Relaxed crystal structures

CaAlSbTe (P63mc), relaxed in r2SCAN+rVV10:
{"group": "P6_3mc", "cell": {"a": 4.385, "c": 14.834}, "sites": [["Al", "2a", 0, 0, 0], ["Sb", "2b", "1/3", "2/3", 0.0678], ["Ca", "2b", "2/3", "1/3", 0.2144], ["Te", "2a", 0, 0, 0.3268]]}

Al5Sb3Te3 (I212121), relaxed in r2SCAN+rVV10:
{"group": "I2_12_12_1", "cell": {"a": 18.124, "b": 12.234, "c": 6.039}, "sites": [["Al", "4a", 0.4972, 0, 0.25], ["Al", "4a", 0.8328, 0, 0.25], ["Al", "4c", 0, 0.25, 0.2218], ["Al", "8d", 0.1701, 0.246, 0.7304], ["Te", "4b", 0.25, 0.8858, 0], ["Te", "8d", 0.0919, 0.1174, 0.0068], ["Sb", "4b", 0.25, 0.3715, 0], ["Sb", "8d", 0.0806, 0.3737, 0.4933]]}

ZnAlSbTe (Pca21), relaxed in r2SCAN+rVV10:
{"group": "Pca2_1", "cell": {"a": 7.473, "b": 8.624, "c": 7.112}, "sites": [["Al", "4a", 0.0817, 0.1219, 0], ["Sb", "4a", 0.0855, 0.1276, 0.3731], ["Zn", "4a", 0.0822, 0.6336, 0.0083], ["Te", "4a", 0.0824, 0.621, 0.3828]]}
